Relaxed point defects in AlLiMg4CuAgIn2S10 (P1)

Each is one defect in a periodic cell, named by the atoms that it adds and removes. Nearby atoms may have rearranged, and its site needn't be the most stable one. Unless it was free, the lattice is the bulk crystal's, which may come from another functional.

One S vacancy (Ag3Al3Cu3In6Li3Mg12S29, charge +2), loosely relaxed in r2SCAN:
59
Lattice="2.1415 -10.2971 -0.0336 -9.2095 -5.1063 0.0329 -2.5548 -5.0441 -12.5534" pbc="T T T"
Al -7.184 -15.348 -12.512
Al -11.7 -10.175 -12.472
Al -4.856 -10.221 -12.483
S -6.176 -17.27 -11.933
Mg -8.328 -12.148 -11.894
S -3.823 -12.124 -11.915
S -10.72 -12.132 -11.847
Mg -3.84 -16.776 -11.324
Mg -1.454 -11.72 -11.339
S -0.254 -13.86 -10.8
S -7.049 -13.845 -10.768
S -4.745 -8.608 -10.839
Cu -7.579 -17.856 -10.271
Cu -4.846 -13.202 -10.135
Cu -2.557 -8.185 -10.101
S -3.878 -15.204 -9.491
S -1.527 -10.151 -9.479
In -8.378 -14.878 -8.821
In -3.657 -4.598 -8.799
In -5.272 -9.525 -8.642
S -7.251 -16.972 -8.268
S -4.834 -11.834 -8.294
S -2.644 -6.769 -8.292
Mg -5.018 -16.282 -7.617
Mg -2.538 -11.32 -7.545
Mg -9.815 -11.476 -7.142
S -8.267 -13.261 -6.968
S -1.393 -13.346 -6.951
S -6.018 -8.065 -6.927
Li -5.966 -12.756 -6.307
Li -10.468 -7.656 -6.298
Li -3.71 -7.626 -6.237
S -4.867 -14.829 -5.673
S -2.504 -9.686 -5.715
S -9.389 -9.713 -5.602
Mg -0.162 -9.29 -5.081
Mg -7.061 -9.247 -5.013
Mg -4.695 -4.09 -5.026
S -5.942 -11.267 -4.458
S 0.909 -11.344 -4.517
S -3.633 -6.151 -4.391
In -6.042 -15.929 -3.815
In -3.671 -10.765 -3.816
In -1.361 -5.677 -3.726
S -2.542 -12.853 -3.164
S -0.169 -7.761 -3.166
S -7.051 -7.724 -3.088
Ag -0.194 -12.238 -2.454
Ag -7.022 -12.231 -2.398
Ag -4.723 -7.083 -2.3
S -5.932 -14.496 -1.712
S -3.556 -9.323 -1.704
S -1.276 -4.203 -1.693
Mg -3.632 -13.796 -1.255
Mg -8.183 -8.689 -1.189
Mg -1.214 -8.697 -1.211
S 0.048 -10.662 -0.486
S -6.807 -10.591 -0.445
S -4.491 -5.414 -0.369

One S vacancy (Ag3Al3Cu3In6Li3Mg12S29, charge -2), loosely relaxed in r2SCAN:
59
Lattice="2.1415 -10.2971 -0.0336 -9.2095 -5.1063 0.0329 -2.5548 -5.0441 -12.5534" pbc="T T T"
Al -7.215 -15.346 -12.508
Al -11.677 -10.174 -12.497
Al -4.773 -10.113 -12.528
S -6.174 -17.275 -11.923
S -3.818 -12.084 -11.887
S -10.744 -12.092 -11.749
Mg -8.309 -11.679 -11.497
Mg -3.813 -16.84 -11.345
Mg -1.455 -11.704 -11.292
S -7.122 -13.802 -10.798
S -0.251 -13.833 -10.815
S -4.719 -8.633 -10.773
Cu -7.232 -18.39 -10.117
Cu -4.919 -13.211 -10.116
Cu -2.565 -8.079 -9.997
S -3.869 -15.228 -9.522
S -8.362 -10.133 -9.528
S -1.511 -10.107 -9.453
In -8.332 -14.859 -8.802
In -5.997 -9.723 -8.84
In -3.641 -4.586 -8.82
S -7.212 -16.96 -8.296
S -4.897 -11.826 -8.267
S -2.565 -6.671 -8.175
Mg -4.982 -16.277 -7.561
Mg -9.493 -11.174 -7.58
Mg -2.65 -11.226 -7.563
S -1.426 -13.268 -6.985
S -8.322 -13.225 -6.957
S -5.98 -8.096 -6.998
Li -8.319 -17.895 -6.293
Li -6.026 -12.664 -6.266
Li -3.697 -7.599 -6.213
S -4.859 -14.687 -5.735
S -2.515 -9.689 -5.654
S -9.412 -9.735 -5.586
Mg -2.572 -14.37 -5.084
Mg -0.155 -9.261 -5.06
Mg -7.11 -8.979 -4.992
S 0.936 -11.275 -4.497
S -6.026 -11.075 -4.394
In -7.866 -6.355 -4.177
S -3.782 -6.166 -4.232
In -3.706 -10.744 -3.756
In -1.442 -5.68 -3.739
S -2.556 -12.839 -3.152
S -0.213 -7.746 -3.134
Ag -2.267 -2.018 -2.463
Ag -6.935 -12.469 -2.434
Ag -5.691 -7.349 -2.397
S -5.878 -14.685 -1.779
S -3.56 -9.313 -1.68
S -1.01 -4.182 -1.706
Mg -1.244 -8.683 -1.166
Mg -7.731 -8.522 -1.165
Mg -5.784 -3.568 -1.2
S -6.799 -10.744 -0.454
S 0.039 -10.655 -0.501
S -4.344 -5.439 -0.541

One S vacancy (Ag3Al3Cu3In6Li3Mg12S29, charge +1, atomic moments summing to 0.6 μB), loosely relaxed in r2SCAN:
59
Lattice="2.1415 -10.2971 -0.0336 -9.2095 -5.1063 0.0329 -2.5548 -5.0441 -12.5534" pbc="T T T"
Al -7.204 -15.335 -12.515
Al -11.708 -10.169 -12.467
Al -4.874 -10.19 -12.495
S -6.193 -17.253 -11.943
Mg -8.332 -12.125 -11.883
S -3.845 -12.11 -11.932
S -10.729 -12.123 -11.823
Mg -3.833 -16.8 -11.335
Mg -1.482 -11.713 -11.338
S -4.791 -8.595 -10.929
S -7.047 -13.837 -10.782
S -0.262 -13.841 -10.806
Cu -7.589 -17.832 -10.265
Cu -4.829 -13.198 -10.122
Cu -2.627 -8.213 -10.08
S -3.86 -15.22 -9.505
S -1.519 -10.17 -9.469
In -8.373 -14.89 -8.843
In -3.656 -4.596 -8.795
In -4.755 -9.424 -8.474
S -7.228 -16.959 -8.264
S -4.891 -11.913 -8.261
S -2.611 -6.739 -8.292
Mg -4.987 -16.275 -7.593
Mg -2.615 -11.38 -7.556
Mg -9.763 -11.459 -7.182
S -8.284 -13.292 -6.968
S -1.369 -13.344 -6.942
S -6.102 -8.041 -6.886
Li -5.991 -12.725 -6.31
Li -10.436 -7.664 -6.31
Li -3.771 -7.635 -6.247
S -4.87 -14.782 -5.654
S -2.512 -9.721 -5.703
S -9.382 -9.728 -5.604
Mg -0.176 -9.319 -5.096
Mg -7.057 -9.214 -5.02
Mg -4.688 -4.094 -5.029
S 0.922 -11.356 -4.523
S -5.969 -11.254 -4.428
S -3.639 -6.165 -4.402
In -6.029 -15.927 -3.824
In -3.686 -10.777 -3.818
In -1.359 -5.698 -3.757
S -2.537 -12.859 -3.159
S -0.182 -7.787 -3.182
S -7.082 -7.727 -3.057
Ag -0.176 -12.244 -2.453
Ag -7.049 -12.239 -2.385
Ag -4.738 -7.116 -2.329
S -5.936 -14.493 -1.707
S -3.561 -9.334 -1.709
S -1.277 -4.228 -1.736
Mg -3.635 -13.795 -1.248
Mg -8.215 -8.679 -1.159
Mg -1.227 -8.685 -1.21
S 0.044 -10.643 -0.501
S -6.83 -10.588 -0.444
S -4.504 -5.433 -0.425

One S vacancy (Ag3Al3Cu3In6Li3Mg12S29, charge -1, atomic moments summing to 0.5 μB), relaxed in r2SCAN:
59
Lattice="2.1415 -10.2971 -0.0336 -9.2095 -5.1063 0.0329 -2.5548 -5.0441 -12.5534" pbc="T T T"
Al -7.222 -15.326 -12.509
Al -11.691 -10.169 -12.503
Al -4.828 -10.153 -12.52
S -6.179 -17.255 -11.935
S -3.843 -12.102 -11.888
S -10.705 -12.093 -11.815
Mg -8.298 -11.645 -11.37
Mg -3.816 -16.831 -11.332
Mg -1.475 -11.699 -11.312
S -7.128 -13.796 -10.786
S -0.25 -13.827 -10.836
S -4.753 -8.651 -10.776
Cu -7.246 -18.365 -10.129
Cu -4.924 -13.206 -10.1
Cu -2.561 -8.08 -10.055
S -3.867 -15.217 -9.511
S -8.366 -10.086 -9.472
S -1.517 -10.101 -9.475
In -8.347 -14.857 -8.8
In -5.996 -9.714 -8.801
In -3.635 -4.581 -8.824
S -7.225 -16.955 -8.299
S -4.894 -11.814 -8.255
S -2.547 -6.677 -8.226
Mg -4.995 -16.275 -7.577
Mg -2.637 -11.219 -7.575
Mg -9.493 -11.177 -7.548
S -1.429 -13.27 -6.986
S -5.972 -8.068 -6.962
S -8.312 -13.23 -6.95
Li -8.32 -17.907 -6.311
Li -6.016 -12.698 -6.261
Li -3.655 -7.613 -6.246
S -4.865 -14.755 -5.687
S -2.467 -9.702 -5.65
S -9.391 -9.714 -5.562
Mg -4.701 -4.079 -5.055
Mg -0.105 -9.289 -5.05
Mg -7.09 -9.005 -4.993
S 1.022 -11.315 -4.487
S -6.009 -11.086 -4.402
S -3.763 -6.183 -4.266
In -7.851 -6.184 -3.914
In -3.687 -10.749 -3.774
In -1.425 -5.701 -3.74
S -2.546 -12.844 -3.151
S -0.209 -7.77 -3.128
Ag -5.629 -7.38 -2.58
Ag -6.959 -12.432 -2.451
Ag -2.263 -2.018 -2.474
S -5.88 -14.653 -1.792
S -3.631 -9.263 -1.714
S -1.062 -4.205 -1.695
Mg -1.278 -8.688 -1.17
Mg -7.814 -8.568 -1.192
Mg -5.76 -3.563 -1.189
S -4.407 -5.515 -0.558
S -6.808 -10.718 -0.475
S 0.032 -10.661 -0.512

One Li vacancy (Ag3Al3Cu3In6Li2Mg12S30, charge -1), loosely relaxed in r2SCAN:
59
Lattice="2.1415 -10.2971 -0.0336 -9.2095 -5.1063 0.0329 -2.5548 -5.0441 -12.5534" pbc="T T T"
Al -7.219 -15.331 -12.475
Al -4.855 -10.198 -12.48
Al -11.716 -10.165 -12.437
S -6.189 -17.262 -11.905
S -10.689 -12.1 -11.859
S -3.83 -12.13 -11.889
Mg -3.826 -16.841 -11.295
Mg -8.323 -11.682 -11.261
Mg -1.458 -11.705 -11.294
S -7.12 -13.805 -10.772
S -0.262 -13.833 -10.804
S -4.761 -8.673 -10.769
Cu -7.266 -18.334 -10.092
Cu -4.913 -13.246 -10.1
Cu -2.556 -8.099 -10.102
S -3.88 -15.245 -9.478
S -8.376 -10.068 -9.456
S -1.516 -10.093 -9.486
In -8.34 -14.913 -8.767
In -6.01 -9.735 -8.788
In -3.65 -4.567 -8.752
S -7.269 -16.983 -8.264
S -4.89 -11.832 -8.281
S -2.54 -6.689 -8.287
Mg -5.053 -16.363 -7.597
Mg -2.627 -11.248 -7.598
Mg -9.514 -11.158 -7.538
S -8.322 -13.226 -6.962
S -1.424 -13.244 -6.982
S -5.952 -8.099 -6.952
Li -5.995 -12.801 -6.339
Li -3.631 -7.644 -6.34
S -4.845 -14.851 -5.664
S -2.507 -9.71 -5.675
S -9.377 -9.662 -5.637
Mg -0.161 -9.284 -5.095
Mg -7.086 -9.207 -5.066
Mg -4.649 -4.059 -5.091
S 0.919 -11.34 -4.578
S -5.959 -11.259 -4.471
S -3.593 -6.132 -4.462
In -6.085 -15.946 -3.826
In -3.677 -10.804 -3.812
In -1.296 -5.662 -3.844
S -2.549 -12.894 -3.144
S -0.209 -7.779 -3.148
S -7.05 -7.727 -3.106
Ag -0.135 -12.252 -2.524
Ag -7.037 -12.281 -2.439
Ag -4.675 -7.125 -2.43
S -5.921 -14.51 -1.695
S -3.567 -9.366 -1.695
S -1.215 -4.235 -1.7
Mg -8.107 -8.664 -1.155
Mg -1.239 -8.702 -1.179
Mg -5.743 -3.537 -1.158
S 0.034 -10.685 -0.488
S -6.822 -10.647 -0.464
S -4.463 -5.512 -0.448

One Mg vacancy (Ag3Al3Cu3In6Li3Mg11S30, charge -2), loosely relaxed in r2SCAN:
59
Lattice="2.1415 -10.2971 -0.0336 -9.2095 -5.1063 0.0329 -2.5548 -5.0441 -12.5534" pbc="T T T"
Al -7.231 -15.387 -12.457
Al -2.542 -5.053 -12.492
Al -4.843 -10.191 -12.422
S -6.224 -17.234 -11.865
S -10.659 -12.075 -11.856
S -3.832 -12.147 -11.898
Mg -1.473 -11.728 -11.309
Mg -8.313 -11.65 -11.269
S -7.133 -13.788 -10.777
S -0.261 -13.83 -10.795
S -4.728 -8.658 -10.809
Cu -7.279 -18.33 -10.135
Cu -4.889 -13.249 -10.059
Cu -2.572 -8.13 -10.119
S -3.919 -15.249 -9.555
S -1.503 -10.115 -9.478
S -8.356 -10.049 -9.446
In -1.629 -14.941 -8.911
In -5.939 -9.654 -8.91
In -8.335 -14.88 -8.817
S -4.911 -11.792 -8.268
S -2.53 -6.685 -8.297
S -7.243 -16.97 -8.25
Mg -4.959 -16.331 -7.693
Mg -2.648 -11.253 -7.611
Mg -9.504 -11.177 -7.596
S -1.447 -13.291 -7.008
S -8.323 -13.236 -6.957
S -5.951 -8.097 -6.966
Li -5.99 -12.776 -6.351
Li -3.63 -7.649 -6.371
Li -8.349 -17.938 -6.342
S -4.859 -14.85 -5.685
S -2.517 -9.733 -5.669
S -9.362 -9.716 -5.619
Mg -7.035 -9.203 -5.083
Mg -0.195 -9.244 -5.091
Mg -4.68 -4.067 -5.071
S -5.957 -11.265 -4.453
S 0.913 -11.295 -4.512
S -3.596 -6.138 -4.475
In -6.026 -15.904 -3.789
In -3.675 -10.808 -3.762
In -1.324 -5.691 -3.761
S -2.53 -12.899 -3.142
S -0.226 -7.804 -3.112
S -7.072 -7.733 -3.12
Ag -7.041 -12.291 -2.402
Ag -0.148 -12.191 -2.39
Ag -4.686 -7.128 -2.42
S -5.867 -14.494 -1.693
S -3.584 -9.36 -1.687
S -1.223 -4.237 -1.703
Mg -3.544 -13.758 -1.091
Mg -1.213 -8.818 -1.101
Mg -8.129 -8.637 -1.13
S -6.862 -10.616 -0.464
S -4.448 -5.512 -0.461
S 0.054 -10.71 -0.405

One Mg vacancy (Ag3Al3Cu3In6Li3Mg11S30, charge -1, atomic moments summing to 0.8 μB), loosely relaxed in r2SCAN:
59
Lattice="2.1415 -10.2971 -0.0336 -9.2095 -5.1063 0.0329 -2.5548 -5.0441 -12.5534" pbc="T T T"
Al -7.242 -15.38 -12.465
Al -4.854 -10.171 -12.456
Al -2.546 -5.056 -12.512
S -10.675 -12.083 -11.867
S -3.843 -12.13 -11.906
S -6.235 -17.231 -11.844
Mg -1.474 -11.711 -11.327
Mg -8.329 -11.649 -11.292
S -7.143 -13.784 -10.776
S -0.259 -13.821 -10.814
S -4.724 -8.658 -10.814
Cu -7.275 -18.333 -10.121
Cu -4.855 -13.238 -10.066
Cu -2.581 -8.129 -10.122
S -3.917 -15.203 -9.524
S -1.514 -10.117 -9.476
S -8.358 -10.062 -9.448
In -1.585 -14.92 -8.901
In -5.941 -9.664 -8.922
In -8.347 -14.863 -8.808
S -7.245 -16.962 -8.255
S -4.902 -11.82 -8.277
S -2.531 -6.687 -8.306
Mg -4.96 -16.355 -7.664
Mg -2.634 -11.255 -7.592
Mg -9.504 -11.181 -7.576
S -1.441 -13.296 -7.008
S -8.325 -13.239 -6.95
S -5.945 -8.12 -6.984
Li -3.629 -7.657 -6.366
Li -5.994 -12.8 -6.338
Li -10.489 -7.647 -6.29
S -4.851 -14.861 -5.689
S -2.516 -9.733 -5.669
S -9.361 -9.714 -5.621
Mg -7.034 -9.212 -5.08
Mg -0.197 -9.247 -5.075
Mg -4.675 -4.071 -5.056
S -5.955 -11.275 -4.465
S 0.911 -11.297 -4.497
S -3.595 -6.144 -4.481
In -6.023 -15.91 -3.791
In -3.679 -10.813 -3.766
In -1.325 -5.693 -3.766
S -2.523 -12.894 -3.133
S -0.223 -7.799 -3.105
S -7.056 -7.731 -3.129
Ag -7.038 -12.291 -2.411
Ag -0.151 -12.164 -2.367
Ag -4.675 -7.131 -2.422
S -5.871 -14.494 -1.696
S -3.585 -9.37 -1.681
S -1.225 -4.225 -1.714
Mg -8.126 -8.638 -1.158
Mg -3.551 -13.755 -1.099
Mg -1.216 -8.825 -1.117
S -6.862 -10.614 -0.473
S -4.455 -5.506 -0.465
S 0.037 -10.71 -0.359

One Al vacancy (Ag3Al2Cu3In6Li3Mg12S30, charge -3), loosely relaxed in r2SCAN:
59
Lattice="2.1415 -10.2971 -0.0336 -9.2095 -5.1063 0.0329 -2.5548 -5.0441 -12.5534" pbc="T T T"
Al -7.251 -15.371 -12.479
Al -4.856 -10.172 -12.484
S -6.206 -17.275 -11.891
S -3.845 -12.103 -11.911
S -10.628 -12.192 -11.824
Mg -3.813 -16.783 -11.413
Mg -1.443 -11.751 -11.28
Mg -8.41 -11.709 -11.305
S -7.098 -13.828 -10.772
S -0.252 -13.736 -10.77
S -4.743 -8.658 -10.767
Cu -7.347 -18.335 -10.075
Cu -4.878 -13.256 -10.122
Cu -2.462 -8.099 -10.128
S -3.85 -15.251 -9.484
S -8.366 -10.07 -9.453
S -1.521 -10.13 -9.44
In -1.417 -14.836 -8.99
In -5.998 -9.737 -8.857
In -8.355 -14.892 -8.818
S -4.88 -11.835 -8.288
S -2.571 -6.69 -8.258
S -7.198 -16.948 -8.237
Mg -4.948 -16.343 -7.612
Mg -2.625 -11.262 -7.574
Mg -9.532 -11.206 -7.61
S -1.454 -13.298 -6.968
S -8.324 -13.241 -6.963
S -5.949 -8.126 -6.967
Li -5.986 -12.806 -6.358
Li -8.348 -17.925 -6.344
Li -3.635 -7.642 -6.333
S -4.853 -14.858 -5.69
S -9.384 -9.721 -5.647
S -2.517 -9.724 -5.649
Mg -0.181 -9.251 -5.066
Mg -7.071 -9.197 -5.071
Mg -4.694 -4.08 -5.06
S -5.968 -11.256 -4.511
S 0.93 -11.298 -4.539
S -3.61 -6.14 -4.438
In -3.705 -10.817 -3.767
In -1.328 -5.664 -3.753
In -6.03 -15.839 -3.696
S -2.547 -12.894 -3.156
S -7.102 -7.754 -3.14
S -0.21 -7.758 -3.133
Ag -6.915 -12.417 -2.454
Ag -0.207 -12.109 -2.395
Ag -4.762 -7.102 -2.392
S -5.894 -14.548 -1.702
S -3.623 -9.348 -1.702
S -1.221 -4.194 -1.71
Mg -3.688 -13.85 -1.216
Mg -1.235 -8.789 -1.146
Mg -8.069 -8.624 -1.062
S -6.832 -10.69 -0.494
S -0.007 -10.633 -0.465
S -4.459 -5.49 -0.435

One Al vacancy (Ag3Al2Cu3In6Li3Mg12S30, charge -2, atomic moments summing to 0.8 μB), loosely relaxed in r2SCAN:
59
Lattice="2.1415 -10.2971 -0.0336 -9.2095 -5.1063 0.0329 -2.5548 -5.0441 -12.5534" pbc="T T T"
Al -7.249 -15.361 -12.498
Al -4.855 -10.169 -12.499
S -6.215 -17.272 -11.892
S -3.855 -12.105 -11.919
S -10.595 -12.275 -11.803
Mg -3.823 -16.774 -11.413
Mg -8.356 -11.686 -11.314
Mg -1.469 -11.742 -11.328
S -7.096 -13.821 -10.782
S -4.758 -8.655 -10.77
S -0.27 -13.716 -10.722
Cu -7.362 -18.359 -10.073
Cu -4.885 -13.253 -10.127
Cu -2.435 -8.07 -10.104
S -3.878 -15.253 -9.476
S -8.366 -10.073 -9.452
S -1.524 -10.109 -9.478
In -1.472 -14.826 -8.951
In -8.345 -14.869 -8.832
In -5.99 -9.732 -8.838
S -7.227 -16.953 -8.257
S -4.884 -11.834 -8.295
S -2.58 -6.677 -8.244
Mg -4.968 -16.351 -7.596
Mg -9.524 -11.206 -7.59
Mg -2.638 -11.248 -7.576
S -1.461 -13.284 -6.968
S -8.321 -13.248 -6.971
S -5.957 -8.126 -6.961
Li -5.982 -12.806 -6.355
Li -8.355 -17.93 -6.33
Li -3.649 -7.642 -6.312
S -4.861 -14.857 -5.686
S -2.518 -9.713 -5.662
S -9.386 -9.719 -5.646
Mg -0.182 -9.254 -5.064
Mg -7.07 -9.218 -5.067
Mg -4.699 -4.075 -5.053
S -5.97 -11.276 -4.493
S 0.936 -11.296 -4.53
S -3.609 -6.133 -4.44
In -3.703 -10.813 -3.78
In -1.328 -5.676 -3.756
In -6.026 -15.839 -3.697
S -2.532 -12.881 -3.156
S -7.082 -7.749 -3.153
S -0.196 -7.762 -3.131
Ag -6.894 -12.463 -2.437
Ag -0.212 -12.073 -2.385
Ag -4.747 -7.106 -2.394
S -5.89 -14.601 -1.656
S -3.608 -9.349 -1.708
S -1.227 -4.185 -1.721
Mg -3.684 -13.839 -1.235
Mg -1.217 -8.801 -1.153
Mg -8.08 -8.651 -1.137
S -6.831 -10.691 -0.512
S 0.04 -10.627 -0.432
S -4.457 -5.477 -0.449

One In vacancy (Ag3Al3Cu3In5Li3Mg12S30, charge -3), loosely relaxed in r2SCAN:
59
Lattice="2.1415 -10.2971 -0.0336 -9.2095 -5.1063 0.0329 -2.5548 -5.0441 -12.5534" pbc="T T T"
Al -7.217 -15.346 -12.491
Al -11.678 -10.152 -12.477
Al -4.845 -10.197 -12.507
S -6.191 -17.281 -11.919
S -3.821 -12.137 -11.906
S -10.698 -12.121 -11.817
Mg -3.823 -16.855 -11.343
Mg -8.33 -11.689 -11.324
Mg -1.447 -11.705 -11.316
S -7.124 -13.815 -10.773
S -0.294 -13.841 -10.772
S -4.763 -8.686 -10.768
Cu -7.285 -18.383 -10.14
Cu -4.904 -13.25 -10.108
Cu -2.554 -8.111 -10.074
S -3.895 -15.271 -9.512
S -8.377 -10.097 -9.476
S -1.523 -10.128 -9.46
In -8.345 -14.892 -8.753
In -1.554 -14.877 -8.803
In -6.013 -9.725 -8.774
S -7.218 -16.987 -8.324
S -4.894 -11.826 -8.291
S -2.577 -6.692 -8.253
Mg -9.526 -11.194 -7.569
Mg -5.016 -16.277 -7.484
Mg -2.649 -11.24 -7.543
S -1.408 -13.256 -6.972
S -8.349 -13.225 -6.97
S -5.972 -8.1 -6.958
Li -8.303 -17.863 -6.272
Li -5.971 -12.843 -6.295
Li -3.671 -7.624 -6.273
S -4.843 -14.769 -5.736
S -9.34 -9.71 -5.657
S -2.538 -9.696 -5.646
Mg -2.651 -14.369 -5.099
Mg -0.135 -9.361 -5.054
Mg -7.058 -9.085 -4.93
S -8.145 -16.358 -4.578
S -5.992 -11.218 -4.464
S -3.593 -6.089 -4.42
In -3.71 -10.84 -3.79
In -1.316 -5.63 -3.797
S -0.202 -7.74 -3.16
S -2.537 -12.882 -3.11
S -7.149 -7.611 -3.124
Ag -0.081 -12.148 -2.702
Ag -4.845 -7.188 -2.478
Ag -6.944 -12.419 -2.429
S -5.928 -14.564 -1.661
S -3.548 -9.366 -1.684
S -1.202 -4.199 -1.688
Mg -3.701 -13.885 -1.232
Mg -1.202 -8.727 -1.212
Mg -8.036 -8.596 -1.239
S 0.043 -10.7 -0.491
S -6.818 -10.639 -0.464
S -4.438 -5.523 -0.472

One In vacancy (Ag3Al3Cu3In5Li3Mg12S30, charge -2, atomic moments summing to 0.7 μB), relaxed in r2SCAN:
59
Lattice="2.1415 -10.2971 -0.0336 -9.2095 -5.1063 0.0329 -2.5548 -5.0441 -12.5534" pbc="T T T"
Al -7.219 -15.333 -12.491
Al -4.862 -10.194 -12.501
Al -11.661 -10.142 -12.477
S -6.182 -17.262 -11.916
S -3.826 -12.123 -11.898
S -10.7 -12.118 -11.826
Mg -3.818 -16.846 -11.325
Mg -8.333 -11.681 -11.323
Mg -1.451 -11.7 -11.318
S -7.111 -13.803 -10.775
S -0.291 -13.835 -10.769
S -4.763 -8.679 -10.771
Cu -7.281 -18.381 -10.149
Cu -4.897 -13.237 -10.103
Cu -2.554 -8.111 -10.084
S -3.885 -15.254 -9.499
S -8.375 -10.09 -9.476
S -1.517 -10.122 -9.464
In -8.34 -14.882 -8.79
In -6.009 -9.725 -8.784
In -3.675 -4.585 -8.766
S -7.22 -16.981 -8.332
S -4.881 -11.818 -8.284
S -2.566 -6.702 -8.258
Mg -9.519 -11.204 -7.585
Mg -2.634 -11.242 -7.555
Mg -5.01 -16.294 -7.505
S -8.311 -13.223 -6.986
S -5.96 -8.106 -6.953
S -1.444 -13.283 -6.931
Li -5.962 -12.813 -6.306
Li -10.419 -7.661 -6.334
Li -3.64 -7.662 -6.284
S -4.964 -14.82 -5.692
S -9.344 -9.741 -5.652
S -2.439 -9.725 -5.628
Mg -2.725 -14.419 -5.084
Mg -0.062 -9.257 -5.055
Mg -7.058 -9.104 -4.944
S 1.032 -11.333 -4.599
S -5.961 -11.217 -4.456
S -3.618 -6.12 -4.431
In -3.69 -10.812 -3.781
In -1.341 -5.649 -3.792
S -7.24 -7.589 -3.161
S -2.498 -12.875 -3.128
S -0.177 -7.736 -3.129
Ag -0.107 -12.139 -2.635
Ag -4.918 -7.176 -2.496
Ag -6.915 -12.39 -2.401
S -5.913 -14.555 -1.668
S -3.566 -9.331 -1.691
S -1.215 -4.208 -1.695
Mg -3.683 -13.869 -1.217
Mg -1.22 -8.71 -1.186
Mg -8.051 -8.6 -1.236
S 0.046 -10.684 -0.486
S -6.821 -10.622 -0.457
S -4.45 -5.525 -0.485

One interstitial S atom (Ag3Al3Cu3In6Li3Mg12S31, charge -2), loosely relaxed in r2SCAN:
61
Lattice="2.1415 -10.2971 -0.0336 -9.2095 -5.1063 0.0329 -2.5548 -5.0441 -12.5534" pbc="T T T"
Al -7.18 -15.162 -12.513
Al -4.807 -10.177 -12.474
Al -0.457 -15.229 -12.438
S -6.348 -17.22 -11.893
S -3.812 -12.078 -11.853
S -10.86 -12.056 -11.52
Mg -1.306 -11.726 -11.546
Mg -8.427 -11.669 -11.358
Mg -3.956 -16.895 -11.272
S -7.035 -13.701 -10.738
S -4.793 -8.672 -10.731
S -0.329 -13.908 -10.471
Cu -7.339 -18.372 -10.055
Cu -4.847 -13.223 -10.104
Cu -2.616 -8.198 -9.902
S -3.908 -15.268 -9.452
S -1.507 -10.2 -9.541
S -8.399 -10.086 -9.478
In -8.368 -14.842 -8.908
In -6.025 -9.792 -8.855
In -3.696 -4.691 -8.623
S -7.295 -16.932 -8.253
S -4.874 -11.842 -8.278
S -2.641 -6.811 -8.058
Mg -5.043 -16.389 -7.621
Mg -9.58 -11.219 -7.63
Mg -2.636 -11.235 -7.624
S -8.306 -13.219 -7.04
S -6.001 -8.14 -7.024
S -1.535 -13.27 -6.863
Li -6.001 -12.844 -6.44
Li 0.784 -12.752 -6.37
Li -3.752 -7.684 -6.158
S -4.933 -14.862 -5.719
S -9.483 -9.656 -5.745
S -2.525 -9.727 -5.691
Mg -7.135 -9.347 -5.246
Mg -0.215 -9.199 -5.197
Mg -2.683 -14.304 -5.003
S -5.792 -11.248 -4.685
S 0.848 -11.252 -4.482
S -3.741 -6.048 -4.39
In -8.163 -5.766 -3.843
In -1.439 -5.544 -3.825
In -3.621 -10.693 -3.697
S -7.047 -7.932 -3.361
S -0.34 -7.652 -3.39
S -2.674 -12.873 -3.042
Ag -6.89 -12.204 -2.858
Ag -4.754 -7.219 -2.362
Ag -2.371 -2.052 -2.437
S -3.336 -9.274 -1.654
S -1.122 -4.186 -1.685
S -7.6 -5.317 -1.485
Mg -0.704 -8.602 -1.152
Mg -3.768 -13.882 -1.124
Mg -8.048 -8.151 -1.129
S -7.436 -13.26 -0.823
S -0.048 -10.866 -0.415
S -6.758 -10.1 -0.441
S -4.402 -5.474 -0.435

One interstitial Ag atom (Ag4Al3Cu3In6Li3Mg12S30, charge +1), loosely relaxed in r2SCAN:
61
Lattice="2.1415 -10.2971 -0.0336 -9.2095 -5.1063 0.0329 -2.5548 -5.0441 -12.5534" pbc="T T T"
Al -7.211 -15.329 -12.459
Al -4.855 -10.197 -12.499
Al -11.719 -10.17 -12.444
S -6.191 -17.256 -11.886
S -10.707 -12.101 -11.864
S -3.81 -12.107 -11.895
Mg -3.83 -16.815 -11.333
Mg -8.35 -11.7 -11.294
Mg -1.442 -11.702 -11.323
S -7.113 -13.794 -10.768
S -0.266 -13.831 -10.809
S -4.74 -8.635 -10.818
Cu -4.888 -13.312 -10.218
Cu -7.29 -18.349 -10.121
Cu -2.553 -8.095 -10.122
S -3.861 -15.237 -9.491
S -8.439 -10.076 -9.488
S -1.495 -10.082 -9.516
In -6.079 -9.698 -8.983
In -8.344 -14.865 -8.807
In -3.626 -4.62 -8.814
S -4.875 -11.822 -8.391
S -7.258 -16.967 -8.284
S -2.542 -6.726 -8.285
Mg -2.532 -11.281 -7.681
Mg -5.047 -16.277 -7.613
Mg -9.519 -11.195 -7.573
S -1.434 -13.304 -6.988
S -8.295 -13.217 -6.972
S -6.037 -8.08 -7.007
Ag -4.852 -10.267 -6.372
Li -8.341 -17.918 -6.345
Li -6.013 -12.817 -6.324
Li -3.621 -7.621 -6.344
S -4.871 -14.826 -5.66
S -2.449 -9.772 -5.62
S -9.402 -9.695 -5.644
Mg -0.111 -9.218 -5.093
Mg -4.687 -4.088 -5.06
Mg -7.15 -9.164 -4.997
S 0.904 -11.302 -4.51
S -3.629 -6.158 -4.471
S -5.981 -11.251 -4.324
In -6.047 -15.919 -3.788
In -1.366 -5.664 -3.802
In -3.621 -10.838 -3.637
S -0.219 -7.751 -3.156
S -2.53 -12.949 -3.11
S -7.053 -7.701 -3.086
Ag -4.677 -7.11 -2.405
Ag -2.297 -1.99 -2.425
Ag -7.124 -12.337 -2.282
S -5.908 -14.504 -1.685
S -3.549 -9.322 -1.651
S -1.214 -4.232 -1.712
Mg -1.215 -8.68 -1.167
Mg -8.115 -8.66 -1.146
Mg -5.737 -3.554 -1.11
S 0.038 -10.665 -0.505
S -6.807 -10.617 -0.46
S -4.458 -5.521 -0.434
